Relaxed structures from a DFT study of an O vacancy in a stack of amorphous HfO2 between TiN(001) electrodes

They can include metastable forms and reference structures, such as a clean host or a free molecule. Learned potentials proposed many of the starting structures, and made any amorphous part.

A periodic cell (Hf53N65O105Ti65), relaxed in r2SCAN:
288
Lattice="10.79 0 0 0 10.79 0 -0.3902 -0.1193 27.2244" pbc="T T T"
N 4.485 1.153 0.046
Ti 5.703 5.719 0.033
N 7.78 6.145 0.048
N 1.152 6.935 0.031
N 9.429 8.642 -0.002
N 0.327 0.308 0.061
Ti 2.406 0.709 0.052
Ti 6.545 1.668 0.073
N 8.632 1.985 0.061
Ti 10.692 2.304 0.096
Ti 8.166 4.063 0.074
Ti 1.624 4.924 0.058
Ti 9.855 6.551 0.085
Ti 3.244 7.337 0.053
Ti 7.325 8.134 0.069
Ti 0.75 9.033 0.102
Ti 4.878 9.879 0.079
Ti 9.079 10.767 0.117
N 2.407 0.733 2.134
Ti 4.485 1.15 2.123
N 6.551 1.575 2.143
Ti 8.629 1.983 2.143
N 10.705 2.39 2.135
Ti 2.001 2.796 2.097
N 4.063 3.228 2.087
Ti 6.132 3.633 2.101
N 8.207 4.059 2.14
Ti 10.296 4.473 2.093
N 1.578 4.874 2.111
Ti 3.634 5.301 2.079
N 5.716 5.714 2.093
Ti 7.787 6.138 2.136
N 9.866 6.544 2.146
Ti 1.155 6.942 2.145
N 3.235 7.369 2.109
Ti 5.32 7.795 2.132
N 7.377 8.211 2.126
Ti 9.449 8.613 2.08
Ti 2.821 9.449 2.053
N 4.888 9.868 2.139
Ti 6.951 10.302 2.072
Ti 0.326 0.328 2.164
N 0.744 9.032 2.156
N 9.043 10.704 2.158
Ti 10.7 2.393 4.237
N 1.99 2.81 4.221
Ti 4.059 3.231 4.204
N 6.135 3.642 4.22
Ti 8.212 4.055 4.227
N 10.29 4.472 4.23
Ti 1.584 4.883 4.204
N 3.646 5.299 4.222
Ti 5.712 5.717 4.214
N 7.8 6.132 4.242
N 1.158 6.961 4.227
Ti 3.232 7.387 4.217
N 5.312 7.793 4.215
Ti 7.393 8.223 4.244
N 9.46 8.623 4.248
Ti 0.744 9.047 4.242
N 2.822 9.454 4.235
Ti 4.894 9.866 4.239
N 6.969 10.283 4.245
N 0.331 0.322 4.269
Ti 2.408 0.724 4.256
N 4.478 1.156 4.25
Ti 6.562 1.556 4.26
N 8.627 1.982 4.272
Ti 9.872 6.553 4.261
Ti 9.043 10.691 4.286
Ti 1.976 2.816 6.34
N 4.061 3.226 6.325
Ti 6.139 3.632 6.33
N 8.216 4.052 6.34
Ti 10.302 4.475 6.347
N 5.727 5.716 6.302
Ti 1.145 6.963 6.302
N 3.239 7.379 6.303
Ti 5.335 7.805 6.297
N 7.402 8.208 6.344
N 0.744 9.043 6.347
N 4.9 9.878 6.348
Ti 0.327 0.332 6.378
N 2.398 0.757 6.354
Ti 4.476 1.182 6.4
N 6.557 1.564 6.353
Ti 8.622 1.993 6.421
N -0.088 2.4 6.377
N 1.573 4.889 6.361
Ti 3.661 5.275 6.376
Ti 7.802 6.115 6.371
N 9.879 6.541 6.357
Ti 9.481 8.616 6.396
Ti 2.814 9.472 6.414
Ti 6.974 10.277 6.404
N 9.045 10.697 6.387
Ti 3.245 7.358 8.265
Ti 2.361 0.774 8.404
Ti 6.535 1.555 8.405
N 1.982 2.836 8.449
Ti 4.044 3.304 8.401
N 6.133 3.642 8.394
Ti 8.196 4.019 8.394
Ti 5.717 5.741 8.36
Ti 9.969 6.516 8.421
N 1.179 6.978 8.412
N 5.316 7.798 8.405
Ti 7.379 8.229 8.399
Ti 0.744 9.003 8.394
Ti 4.951 9.806 8.393
Ti 9.054 10.667 8.447
N 4.454 1.18 8.547
Ti -0.04 2.474 8.469
N 10.291 4.473 8.46
Ti 1.531 4.902 8.488
N 3.641 5.351 8.526
N 7.815 6.119 8.482
N 2.845 9.427 8.537
N 0.344 0.332 8.569
N 8.605 1.972 8.62
N 9.507 8.61 8.59
N 6.971 10.254 8.616
O 5.729 5.785 10.435
O 10.568 2.288 10.502
O 7.618 8.168 10.494
O 0.777 9.199 10.528
O 2.464 0.562 10.65
O 6.546 1.33 10.638
O 4.073 3.362 10.619
O 1.671 5.213 10.59
Hf 7.689 5.988 10.591
O 9.833 6.494 10.61
Hf 2.87 9.232 10.645
O 4.803 10.061 10.641
Hf 4.449 1.433 10.687
O 8.081 4.012 10.698
Hf 3.769 5.353 10.696
O 9.056 10.673 10.667
Hf 8.544 2.103 10.8
Hf 0.417 0.523 11.148
Hf 9.698 8.521 11.132
O 3.428 7.384 11.197
Hf 6.774 9.947 11.223
Hf 0.526 5.635 12.154
O 5.656 8.521 12.543
O 8.305 9.113 12.613
O 7.603 6.205 12.658
O 1.195 1.379 12.816
O 4.094 1.663 12.766
O 9.379 1.739 12.793
O 4.167 5.396 12.822
O 10.456 7.459 12.77
O 2.575 9.279 12.831
O -0.144 9.987 12.767
O 6.89 0.309 12.997
O 9.952 4.439 13.018
O 1.783 4.003 13.055
Hf 3.933 7.476 13.276
O 1.833 6.621 13.537
Hf 2.737 0.441 13.732
Hf 3.667 3.592 13.667
Hf 7.116 7.873 13.732
Hf 8.932 -0.021 13.781
Hf 0.289 2.875 13.963
Hf 7.965 4.769 13.998
Hf 0.779 8.494 14.117
O 5.49 7.123 14.668
O 4.374 10.269 14.714
Hf 6.037 0.683 14.824
O 2.388 2.193 14.851
O 6.332 4.642 15.036
O 7.355 9.384 15.034
O 4.972 2.339 15.114
O 7.976 1.199 15.193
O 8.264 6.38 15.238
O 2.956 7.887 15.183
O 1.725 10.147 15.178
O 9.916 9.567 15.262
O -0.167 1.479 15.438
O 9.053 3.802 15.36
O 3.439 4.53 15.473
O 0.63 4.598 15.482
Hf 2.058 6.012 15.628
O 0.29 7.143 15.828
Hf 6.192 6.171 16.39
Hf 9.844 5.427 16.487
Hf 3.763 9.4 16.46
Hf 3.525 2.605 16.596
Hf 0.378 10.586 16.642
Hf 9.012 2.247 16.672
O 6.145 10.691 16.754
Hf 7.998 9.586 16.946
O 3.313 0.653 17.082
O 4.804 7.732 17.113
O 9.315 0.383 17.404
O 7.34 2.387 17.675
O 10.191 3.621 17.709
O 7.684 5.233 17.665
O 2.105 6.367 17.7
O 1.966 9.28 17.699
O 5.016 5.174 17.773
O 7.272 7.808 17.775
O 4.928 2.506 18.033
O 2.361 3.59 17.989
O 10.108 9.067 17.977
O 1.017 1.086 18.083
O 10.082 6.373 18.316
O 4.461 9.833 18.499
Hf 0.8 7.747 18.555
Hf 5.922 0.806 18.682
Hf 6.391 3.835 18.69
O 7.542 10.376 18.841
Hf 3.286 5.205 18.963
Hf 2.664 0.086 19.051
Hf 0.695 2.852 19.137
Hf 5.377 8.063 19.06
Hf 8.324 6.482 19.419
Hf 9.498 10.358 19.608
O 9.732 1.579 19.757
O 3.802 7.029 19.933
O 6.816 2.096 20.074
O 6.381 6.584 20.064
O 0.692 10.009 20.08
O 4.422 0.98 20.181
O 4.705 4.209 20.216
O 7.659 4.511 20.204
O 8.618 8.445 20.18
O 1.941 1.613 20.407
O 2.072 4.345 20.41
O 1.155 7.072 20.409
O 10.357 3.782 20.568
O 5.944 9.31 20.607
O 3.038 9.627 20.758
Hf 8.536 2.775 20.862
O 9.37 6.229 21.201
Hf 3.426 2.834 21.515
Hf 0.443 5.333 21.528
Hf 5.731 5.365 21.696
Hf 1.493 -0.044 21.834
Hf 2.774 7.626 21.787
Hf 4.709 10.418 21.811
O 9.052 10.605 21.755
Hf 7.645 9.049 21.855
O 3.284 0.943 22.54
O 6.646 7.221 22.633
O 4.964 3.5 22.693
O 4.151 6.157 22.664
O 8.409 2.348 22.767
O 1.706 6.225 22.845
O 4.27 8.655 22.776
O 1.705 9.1 22.921
O 6.432 10.367 22.946
O 0.533 1.187 23.041
O 2.203 3.534 22.954
O 7.091 4.76 22.992
O 10.069 4.787 23.121
Hf 8.541 6.184 23.076
O 8.989 8.193 23.099
Hf 9.44 1.001 23.615
Hf 2.953 5.236 24.335
Hf 5.167 7.557 24.32
Hf 5.937 3.589 24.622
Hf 1.725 2.388 24.699
O 8.563 10.513 24.945
O 5.131 5.558 24.982
O 3.086 7.259 24.985
Hf 2.322 9.278 24.991
O 6.119 1.612 25.062
O 10.344 2.3 25.054
O 3.613 3.307 25.092
Hf 9.842 4.321 25.125
O 9.255 6.386 25.054
O 6.941 8.278 25.109
Hf 9.209 8.47 25.125
O 4.544 9.543 25.121
Hf 6.396 10.444 25.074
O 2.13 0.505 25.159
O 7.859 3.897 25.237
O 1.189 4.565 25.155
O 0.336 8.937 25.211
N 1.61 2.639 27.058
N 5.732 3.56 27.057
N 2.435 9.298 27.137
Ti 3.685 3.092 27.217
N 9.905 4.334 27.219
N 3.245 5.186 27.156
N 4.924 7.658 27.191
N 6.571 10.211 27.18

A periodic cell (Hf53N65O105Ti65), relaxed in r2SCAN:
288
Lattice="10.79 0 0 0 10.79 0 -0.3902 -0.1193 27.2244" pbc="T T T"
Ti 2.404 0.711 0.047
Ti 5.698 5.715 0.031
N 1.149 6.933 0.035
N 9.427 8.639 0
N 0.323 0.307 0.064
N 4.479 1.154 0.055
Ti 6.537 1.669 0.07
N 8.627 1.983 0.07
Ti 10.694 2.304 0.092
Ti 8.162 4.061 0.065
Ti 1.621 4.918 0.056
N 7.774 6.144 0.055
Ti 9.851 6.549 0.086
Ti 3.241 7.335 0.053
Ti 7.319 8.134 0.067
Ti 0.751 9.033 0.103
Ti 4.872 9.874 0.078
Ti 9.072 10.766 0.114
N 2.4 0.731 2.135
Ti 4.475 1.146 2.13
N 6.543 1.573 2.14
N 10.702 2.388 2.131
Ti 2 2.795 2.101
N 4.056 3.226 2.093
Ti 6.121 3.632 2.097
N 8.2 4.058 2.133
Ti 10.291 4.473 2.092
N 1.573 4.873 2.114
Ti 3.625 5.302 2.09
N 5.709 5.713 2.097
Ti 7.782 6.136 2.145
N 9.863 6.541 2.146
Ti 1.152 6.941 2.146
N 3.229 7.368 2.116
Ti 5.312 7.791 2.135
N 7.37 8.209 2.126
Ti 9.444 8.609 2.085
Ti 2.817 9.446 2.06
N 4.881 9.865 2.142
Ti 6.943 10.302 2.074
Ti 0.324 0.326 2.164
Ti 8.622 1.983 2.155
N 0.739 9.03 2.158
N 9.038 10.702 2.154
Ti 10.695 2.392 4.226
N 1.981 2.808 4.229
Ti 4.052 3.231 4.219
N 6.126 3.64 4.22
Ti 8.203 4.051 4.234
N 10.283 4.468 4.23
Ti 1.578 4.879 4.214
N 3.638 5.297 4.228
Ti 5.701 5.716 4.225
N 7.793 6.131 4.242
N 1.152 6.958 4.233
Ti 3.222 7.385 4.23
N 5.305 7.791 4.222
Ti 7.386 8.222 4.247
Ti 0.737 9.045 4.249
N 2.814 9.452 4.243
Ti 4.886 9.861 4.249
N 6.96 10.281 4.244
N 0.322 0.32 4.273
Ti 2.4 0.723 4.268
N 4.468 1.153 4.253
Ti 6.547 1.552 4.259
N 8.621 1.977 4.254
Ti 9.87 6.548 4.26
N 9.453 8.621 4.251
Ti 9.034 10.69 4.279
N 4.048 3.224 6.335
Ti 6.129 3.629 6.33
N 8.207 4.045 6.342
Ti 10.295 4.468 6.346
N 5.718 5.714 6.31
Ti 1.133 6.963 6.316
N 3.23 7.377 6.319
Ti 5.328 7.802 6.308
N 7.394 8.205 6.349
Ti 0.318 0.335 6.383
N 2.385 0.754 6.37
Ti 4.457 1.176 6.398
N 6.547 1.559 6.357
Ti 8.614 1.985 6.358
N 10.687 2.396 6.387
Ti 1.96 2.805 6.355
N 1.564 4.885 6.371
Ti 3.648 5.274 6.38
Ti 7.801 6.117 6.354
N 9.874 6.538 6.361
Ti 9.473 8.612 6.396
N 0.736 9.043 6.357
Ti 2.805 9.473 6.422
N 4.889 9.874 6.358
Ti 6.964 10.273 6.4
N 9.036 10.693 6.397
Ti 3.237 7.352 8.294
Ti 2.333 0.792 8.431
Ti 6.561 1.548 8.412
Ti 4.05 3.301 8.404
N 6.126 3.633 8.386
Ti 8.197 3.975 8.4
N 10.284 4.466 8.449
Ti 5.715 5.742 8.364
Ti 9.96 6.506 8.432
N 1.167 6.976 8.422
N 5.314 7.799 8.41
Ti 7.389 8.232 8.405
Ti 0.723 9.004 8.407
Ti 4.944 9.807 8.404
N 8.586 1.963 8.524
Ti -0.12 2.454 8.531
N 1.956 2.831 8.462
Ti 1.524 4.886 8.501
N 3.639 5.34 8.533
N 7.809 6.108 8.485
N 2.833 9.427 8.545
Ti 9.027 10.708 8.476
N 0.32 0.34 8.577
N 4.447 1.183 8.555
N 9.494 8.607 8.566
N 6.963 10.248 8.595
O 5.732 5.768 10.421
O 10.375 2.291 10.525
O 8.153 4.036 10.501
O 7.638 8.136 10.491
O 0.761 9.22 10.528
O 2.439 0.585 10.626
O 6.535 1.341 10.602
O 4.059 3.353 10.601
O 1.675 5.198 10.583
Hf 7.691 5.979 10.624
O 9.835 6.481 10.598
Hf 4.445 1.428 10.713
Hf 3.771 5.349 10.726
Hf 2.845 9.264 10.666
O 4.803 10.059 10.651
O 9.014 10.627 10.705
O 3.434 7.396 11.13
Hf 0.311 0.573 11.197
Hf 9.722 8.493 11.167
Hf 8.333 2.208 11.258
Hf 6.784 9.878 11.266
Hf 0.55 5.581 12.175
O 5.728 8.475 12.548
O 8.332 9.004 12.65
O 7.669 6.079 12.703
O 1.281 1.36 12.798
O 4.162 1.625 12.78
O 9.577 1.581 12.837
O 4.21 5.425 12.806
O 10.489 7.402 12.78
O 2.633 9.276 12.826
O -0.109 9.921 12.794
O 6.997 0.31 12.927
O 9.996 4.309 12.96
O 1.889 3.999 13.062
Hf 3.986 7.495 13.265
O 1.869 6.604 13.521
Hf 3.816 3.595 13.694
Hf 7.863 4.355 13.73
Hf 2.788 0.429 13.754
Hf 7.216 7.754 13.831
Hf 8.965 10.657 13.811
Hf 0.406 2.845 13.969
Hf 0.83 8.46 14.128
O 5.482 7.151 14.671
O 4.425 10.27 14.727
Hf 6.103 0.706 14.779
O 2.447 2.195 14.839
O 6.354 4.682 14.966
O 7.366 9.438 14.993
O 8.035 1.219 15.137
O 5.007 2.334 15.154
O 2.946 7.881 15.17
O 1.741 10.139 15.175
O 9.931 9.555 15.302
O 8.95 3.868 15.351
O 0.577 4.623 15.422
O -0.089 1.527 15.49
O 3.475 4.527 15.48
O 8.162 6.679 15.47
Hf 2.047 5.965 15.596
O 0.299 7.157 15.794
Hf 6.213 6.143 16.342
Hf 9.724 5.522 16.388
Hf 3.763 9.384 16.452
Hf 9.025 2.286 16.64
Hf 3.545 2.594 16.612
Hf 0.399 10.613 16.649
O 6.216 -0.051 16.739
Hf 8.02 9.575 16.936
O 3.291 0.648 17.074
O 4.811 7.736 17.107
O 9.317 0.398 17.377
O 7.359 2.398 17.675
O 10.195 3.623 17.692
O 7.677 5.24 17.681
O 2.11 6.353 17.669
O 1.977 9.276 17.709
O 5.022 5.159 17.785
O 7.258 7.863 17.897
O 4.938 2.493 18.049
O 2.367 3.587 17.982
O 10.129 9.088 17.984
O 1.018 1.079 18.119
O 10.05 6.391 18.262
Hf 0.799 7.72 18.512
O 4.49 9.854 18.481
Hf 5.961 0.804 18.675
Hf 6.399 3.834 18.691
O 7.578 10.393 18.849
Hf 3.298 5.213 18.943
Hf 5.396 8.075 19.045
Hf 2.678 0.091 19.054
Hf 0.68 2.872 19.11
Hf 8.311 6.507 19.402
Hf 9.523 10.37 19.596
O 9.739 1.589 19.776
O 3.8 7.027 19.93
O 6.83 2.1 20.082
O 6.381 6.604 20.094
O 0.709 10.04 20.106
O 4.438 0.986 20.189
O 4.701 4.205 20.227
O 7.639 4.525 20.224
O 8.659 8.469 20.202
O 1.96 1.629 20.415
O 2.073 4.357 20.401
O 1.15 7.079 20.381
O 10.352 3.806 20.554
O 5.959 9.326 20.608
O 3.055 9.632 20.759
Hf 8.541 2.791 20.865
O 9.367 6.241 21.195
Hf 3.432 2.841 21.486
Hf 0.446 5.35 21.504
Hf 5.743 5.363 21.685
Hf 1.508 -0.021 21.835
Hf 2.787 7.634 21.761
Hf 7.657 9.06 21.845
Hf 4.719 10.431 21.806
O 9.062 10.62 21.787
O 3.297 0.954 22.551
O 6.654 7.235 22.648
O 4.972 3.501 22.7
O 4.164 6.166 22.662
O 8.421 2.367 22.779
O 1.715 6.234 22.825
O 4.27 8.661 22.778
O 2.215 3.542 22.948
O 1.71 9.111 22.921
O 0.541 1.206 23.049
O 7.092 4.775 23.01
O 6.437 10.376 22.956
O 10.079 4.801 23.119
Hf 8.549 6.194 23.063
O 8.995 8.202 23.107
Hf 9.436 0.989 23.595
Hf 2.954 5.234 24.304
Hf 5.173 7.555 24.302
Hf 5.935 3.594 24.604
Hf 1.723 2.385 24.668
O 5.124 5.555 24.988
O 3.083 7.255 24.989
Hf 2.324 9.274 24.969
O 8.564 10.518 24.958
O 6.113 1.615 25.073
O 10.352 2.301 25.061
O 3.61 3.308 25.098
Hf 9.843 4.315 25.109
O 9.253 6.387 25.057
O 6.94 8.28 25.121
Hf 9.207 8.471 25.122
O 4.543 9.54 25.127
Hf 6.394 10.447 25.068
O 2.129 0.504 25.166
O 7.859 3.891 25.245
O 1.194 4.56 25.153
O 0.338 8.934 25.218
N 1.606 2.638 27.073
N 5.728 3.56 27.067
N 2.431 9.297 27.136
Ti 3.677 3.094 27.211
N 9.901 4.336 27.212
N 3.242 5.183 27.178
N 4.919 7.656 27.202
N 6.565 10.21 27.183

A periodic cell (Hf53N65O105Ti65, net moment 1 μB), relaxed in r2SCAN:
288
Lattice="10.79 0 0 0 10.79 0 -0.3902 -0.1193 27.2244" pbc="T T T"
Ti 2.409 0.707 0.049
Ti 5.705 5.711 0.033
N 1.156 6.929 0.034
N 9.434 8.636 0.001
N 0.33 0.303 0.064
N 4.488 1.149 0.051
Ti 6.547 1.666 0.074
N 8.635 1.98 0.067
Ti 10.698 2.3 0.094
Ti 8.169 4.058 0.071
Ti 1.629 4.914 0.058
N 7.782 6.14 0.053
Ti 9.859 6.545 0.087
Ti 3.248 7.331 0.052
Ti 7.326 8.128 0.069
Ti 0.757 9.028 0.104
Ti 4.878 9.872 0.08
Ti 9.081 10.762 0.117
N 2.41 0.727 2.134
Ti 4.487 1.143 2.127
N 6.553 1.569 2.144
Ti 8.631 1.978 2.148
N 10.71 2.384 2.135
Ti 2.006 2.791 2.102
N 4.066 3.222 2.092
Ti 6.133 3.627 2.103
N 8.21 4.053 2.141
Ti 10.299 4.467 2.095
N 1.581 4.868 2.113
Ti 3.635 5.296 2.088
N 5.719 5.708 2.097
Ti 7.791 6.131 2.141
N 9.87 6.537 2.148
Ti 1.159 6.935 2.146
N 3.238 7.363 2.113
Ti 5.322 7.788 2.135
N 7.38 8.204 2.127
Ti 9.452 8.606 2.084
Ti 2.826 9.442 2.058
N 4.891 9.861 2.141
Ti 6.954 10.298 2.077
Ti 0.331 0.323 2.166
N 0.748 9.026 2.157
N 9.047 10.699 2.158
Ti 10.704 2.387 4.238
N 1.993 2.803 4.225
Ti 4.063 3.225 4.215
N 6.138 3.635 4.225
Ti 8.215 4.048 4.236
N 10.294 4.465 4.233
Ti 1.588 4.875 4.209
N 3.649 5.292 4.227
Ti 5.715 5.71 4.223
N 7.804 6.125 4.246
N 1.162 6.954 4.231
Ti 3.235 7.38 4.224
N 5.316 7.786 4.22
Ti 7.397 8.215 4.245
N 9.464 8.616 4.25
Ti 0.748 9.04 4.245
N 2.826 9.447 4.239
Ti 4.897 9.857 4.243
N 6.972 10.276 4.244
N 0.334 0.315 4.271
Ti 2.412 0.718 4.262
N 4.481 1.148 4.252
Ti 6.563 1.55 4.263
N 8.631 1.974 4.272
Ti 9.876 6.544 4.263
Ti 9.046 10.684 4.285
Ti 1.978 2.806 6.345
N 4.064 3.218 6.332
Ti 6.144 3.625 6.337
N 8.22 4.043 6.35
Ti 10.305 4.467 6.35
N 5.731 5.708 6.311
Ti 1.149 6.956 6.31
N 3.243 7.371 6.312
Ti 5.338 7.795 6.304
N 7.406 8.2 6.349
Ti 0.33 0.325 6.379
N 2.401 0.749 6.36
Ti 4.478 1.172 6.399
N 6.56 1.555 6.356
Ti 8.625 1.984 6.41
N -0.087 2.392 6.383
N 1.578 4.881 6.368
Ti 3.664 5.269 6.38
Ti 7.808 6.106 6.372
N 9.884 6.534 6.362
Ti 9.486 8.608 6.396
N 0.748 9.036 6.351
Ti 2.816 9.464 6.416
N 4.903 9.868 6.352
Ti 6.978 10.268 6.395
N 9.049 10.689 6.392
Ti 3.251 7.348 8.28
Ti 2.362 0.77 8.414
Ti 6.543 1.537 8.409
Ti 4.051 3.294 8.405
N 6.137 3.631 8.397
Ti 8.204 4.005 8.408
Ti 5.727 5.734 8.371
Ti 9.971 6.509 8.431
N 1.183 6.972 8.417
N 5.323 7.791 8.41
Ti 7.391 8.221 8.405
Ti 0.743 8.999 8.399
Ti 4.957 9.799 8.396
Ti -0.048 2.461 8.487
N 1.981 2.828 8.454
N 10.297 4.464 8.459
Ti 1.536 4.892 8.5
N 3.65 5.339 8.536
N 7.821 6.108 8.499
N 2.848 9.418 8.541
Ti 9.048 10.665 8.458
N 0.345 0.325 8.56
N 4.458 1.172 8.552
N 8.597 1.962 8.631
N 9.509 8.603 8.577
N 6.975 10.241 8.58
O 5.742 5.769 10.438
O 10.535 2.28 10.49
O 7.641 8.146 10.503
O 0.779 9.202 10.526
O 2.463 0.565 10.632
O 6.544 1.3 10.611
O 4.077 3.35 10.613
O 8.128 4.02 10.649
O 1.681 5.207 10.585
Hf 7.699 5.988 10.629
O 9.843 6.488 10.61
Hf 4.463 1.422 10.704
Hf 3.777 5.344 10.721
Hf 2.864 9.235 10.658
O 4.801 10.044 10.65
O 9.057 10.648 10.67
Hf 8.5 2.092 10.886
Hf 0.397 0.532 11.172
O 3.447 7.385 11.167
Hf 9.716 8.511 11.159
Hf 6.751 9.868 11.297
Hf 0.538 5.61 12.163
O 5.722 8.467 12.558
O 8.326 9.043 12.649
O 9.462 1.661 12.749
O 7.662 6.089 12.73
O 1.248 1.362 12.807
O 4.14 1.638 12.773
O 4.211 5.416 12.821
O 10.475 7.432 12.778
O 2.617 9.285 12.826
O -0.131 9.961 12.764
O 6.915 0.277 12.967
O 1.865 4.004 13.047
O 9.99 4.348 12.967
Hf 3.98 7.486 13.278
O 1.854 6.611 13.523
Hf 3.769 3.595 13.686
Hf 7.838 4.35 13.725
Hf 8.94 -0.059 13.783
Hf 2.778 0.438 13.751
Hf 7.227 7.779 13.845
Hf 0.377 2.873 13.943
Hf 0.809 8.485 14.122
O 5.492 7.175 14.689
O 4.397 10.272 14.741
Hf 6.079 0.696 14.812
O 2.425 2.203 14.84
O 6.388 4.721 14.981
O 7.375 9.475 15.009
O 7.99 1.332 15.07
O 4.992 2.351 15.138
O 2.937 7.884 15.173
O 9.937 9.573 15.249
O 1.733 10.152 15.178
O 8.934 3.914 15.343
O -0.139 1.532 15.436
O 0.566 4.636 15.422
O 3.454 4.537 15.474
O 8.167 6.723 15.49
Hf 2.031 5.98 15.602
O 0.284 7.174 15.789
Hf 9.721 5.551 16.388
Hf 6.209 6.185 16.373
Hf 3.726 9.387 16.457
Hf 8.998 2.311 16.62
Hf 3.537 2.605 16.606
Hf 0.364 10.626 16.627
O 6.226 -0.039 16.756
Hf 8.012 9.56 16.953
O 3.274 0.661 17.074
O 4.78 7.74 17.12
O 9.272 0.413 17.311
O 7.351 2.412 17.68
O 10.182 3.631 17.679
O 7.665 5.249 17.691
O 2.079 6.366 17.681
O 1.952 9.285 17.706
O 5.006 5.164 17.779
O 7.219 7.852 17.897
O 4.93 2.491 18.044
O 2.355 3.591 17.977
O 10.098 9.11 17.972
O 0.987 1.084 18.103
O 10.031 6.414 18.267
Hf 0.777 7.742 18.531
O 4.474 9.865 18.478
Hf 5.953 0.808 18.689
Hf 6.38 3.841 18.691
Hf 3.278 5.218 18.943
O 7.581 10.399 18.857
Hf 2.659 0.1 19.047
Hf 0.663 2.876 19.099
Hf 5.365 8.081 19.059
Hf 8.294 6.501 19.416
Hf 9.507 10.373 19.62
O 9.72 1.589 19.767
O 3.777 7.029 19.931
O 6.818 2.105 20.085
O 6.359 6.607 20.097
O 0.701 10.026 20.092
O 4.426 0.994 20.194
O 4.686 4.209 20.222
O 7.618 4.529 20.23
O 8.644 8.46 20.201
O 1.943 1.628 20.404
O 2.058 4.358 20.397
O 1.132 7.082 20.393
O 10.337 3.809 20.544
O 5.951 9.337 20.603
O 3.048 9.634 20.754
Hf 8.53 2.796 20.865
O 9.355 6.234 21.201
Hf 3.424 2.838 21.484
Hf 0.437 5.346 21.508
Hf 5.734 5.356 21.689
Hf 1.5 -0.028 21.832
Hf 2.775 7.631 21.77
Hf 4.709 10.432 21.81
O 9.061 10.608 21.78
Hf 7.646 9.05 21.852
O 3.282 0.951 22.548
O 6.649 7.229 22.648
O 4.968 3.495 22.692
O 4.156 6.163 22.662
O 8.414 2.356 22.772
O 1.707 6.229 22.829
O 4.265 8.659 22.777
O 2.212 3.539 22.947
O 1.704 9.109 22.92
O 0.537 1.201 23.045
O 7.087 4.766 23.009
O 6.433 10.37 22.955
O 10.072 4.791 23.118
Hf 8.542 6.187 23.073
O 8.99 8.195 23.107
Hf 9.438 0.994 23.605
Hf 2.955 5.231 24.309
Hf 5.171 7.553 24.308
Hf 5.938 3.589 24.606
Hf 1.728 2.383 24.674
O 5.128 5.552 24.984
O 3.085 7.253 24.987
Hf 2.326 9.273 24.975
O 8.567 10.513 24.954
O 6.121 1.611 25.07
O 10.353 2.297 25.059
O 3.615 3.304 25.094
Hf 9.847 4.315 25.116
O 9.259 6.384 25.058
O 6.943 8.276 25.119
Hf 9.211 8.468 25.124
O 4.547 9.538 25.126
Hf 6.399 10.443 25.072
O 2.132 0.502 25.163
O 7.862 3.891 25.243
O 1.196 4.558 25.154
O 0.341 8.93 25.217
N 1.613 2.635 27.069
N 5.735 3.556 27.066
N 2.438 9.293 27.136
Ti 3.686 3.089 27.214
N 9.908 4.33 27.216
N 3.249 5.179 27.173
N 4.926 7.652 27.199
N 6.573 10.207 27.184
